Relaxed structures: Fd-3m C(110) on R-3m CdCN2(01-12)

2 cells of C(110) on 1 of CdCN2(01-12), with [001] along [2-1-10]; the film is strained by +4.8% and −0.7% in the plane and +0.0% along its normal. The learned potential PET-MAD placed the film on the substrate, for up to three pairs of terminations. DFT then relaxed up to 6 Å on each side of the interface, with the rest of the substrate held and the rest of the film rigid, and the same atoms of each slab alone.

The interface (C51Cd7H4N14), relaxed in r2SCAN+rVV10:
76
Lattice="3.5329 0 0 0 5.2726 0 0 0 46.08" pbc="T T F"
N 1.77 1.879 6.642
C 1.769 0.704 6.954
Cd 0.003 3.27 7.041
N 1.769 4.783 7.291
N 3.532 3.132 9.393
Cd 1.765 4.621 9.73
C 0 1.978 9.801
N 0.001 0.822 10.208
N 1.766 4.309 12.091
Cd 0 0.538 12.567
C 1.766 3.175 12.567
N 1.766 2.04 13.042
N 0 0.22 14.912
Cd 1.766 1.722 15.388
C 0 4.358 15.388
N 0 3.224 15.864
N 1.766 1.403 17.733
C 1.766 0.269 18.209
Cd 0 2.905 18.209
N 1.766 4.407 18.685
N 0.009 2.572 20.524
Cd 1.791 4.116 20.988
C 0.004 1.477 21.077
N 0.002 0.371 21.622
N 1.684 3.605 23.178
Cd 0.151 5.202 23.924
C 1.666 2.697 23.974
N 1.49 1.679 24.68
C 2.95 0.189 26.029
C 2.124 1.553 26.011
C 2.874 2.896 26.185
C 2.204 4.15 26.152
C 0.329 0.22 27.238
C 1.196 1.525 27.241
C 0.359 2.849 27.245
C 1.174 4.167 27.237
C 2.976 0.213 28.513
C 2.094 1.529 28.508
C 2.971 2.848 28.524
C 2.098 4.167 28.516
C 0.326 0.212 29.771
C 1.209 1.53 29.771
C 0.326 2.848 29.771
C 1.209 4.167 29.771
C 2.976 0.212 31.029
C 2.092 1.53 31.029
C 2.976 2.848 31.029
C 2.092 4.166 31.029
C 0.326 0.212 32.287
C 1.209 1.53 32.288
C 0.326 2.848 32.287
C 1.209 4.167 32.288
C 2.976 0.212 33.546
C 2.092 1.53 33.545
C 2.976 2.848 33.546
C 2.092 4.166 33.545
C 0.326 0.212 34.803
C 1.209 1.53 34.804
C 0.326 2.848 34.803
C 1.209 4.167 34.804
C 2.977 0.213 36.057
C 2.092 1.53 36.057
C 2.977 2.849 36.057
C 2.092 4.167 36.057
C 0.33 0.212 37.313
C 1.208 1.531 37.313
C 0.33 2.849 37.313
C 1.208 4.167 37.313
C 2.957 0.212 38.543
C 2.115 1.53 38.542
C 2.957 2.849 38.543
C 2.115 4.167 38.542
H 0.028 0.211 39.452
H 1.511 1.53 39.452
H 0.028 2.848 39.452
H 1.511 4.167 39.452

The strained slab of Fd-3m C(110) alone (C44H4), relaxed in r2SCAN+rVV10:
48
Lattice="3.5329 0 0 0 5.2726 0 0 0 26.88" pbc="T T F"
C 2.877 0.238 6.811
C 2.22 1.556 6.811
C 2.877 2.874 6.811
C 2.22 4.192 6.811
C 0.377 0.238 7.865
C 1.187 1.556 7.865
C 0.377 2.874 7.865
C 1.187 4.193 7.865
C 2.987 0.238 9.158
C 2.111 1.556 9.158
C 2.987 2.874 9.158
C 2.11 4.192 9.158
C 0.341 0.238 10.41
C 1.224 1.556 10.411
C 0.341 2.874 10.41
C 1.224 4.193 10.411
C 2.991 0.238 11.669
C 2.107 1.556 11.668
C 2.991 2.874 11.669
C 2.107 4.192 11.668
C 0.341 0.238 12.926
C 1.224 1.556 12.927
C 0.341 2.874 12.926
C 1.224 4.193 12.927
C 2.991 0.238 14.185
C 2.107 1.556 14.184
C 2.991 2.874 14.185
C 2.107 4.192 14.184
C 0.341 0.238 15.443
C 1.224 1.556 15.443
C 0.341 2.874 15.443
C 1.224 4.193 15.443
C 2.992 0.239 16.696
C 2.107 1.557 16.696
C 2.992 2.875 16.696
C 2.107 4.193 16.696
C 0.345 0.239 17.953
C 1.223 1.557 17.953
C 0.345 2.875 17.953
C 1.223 4.194 17.953
C 2.972 0.238 19.183
C 2.13 1.556 19.182
C 2.972 2.875 19.183
C 2.13 4.193 19.182
H 0.043 0.237 20.091
H 1.526 1.556 20.091
H 0.043 2.874 20.091
H 1.526 4.193 20.091
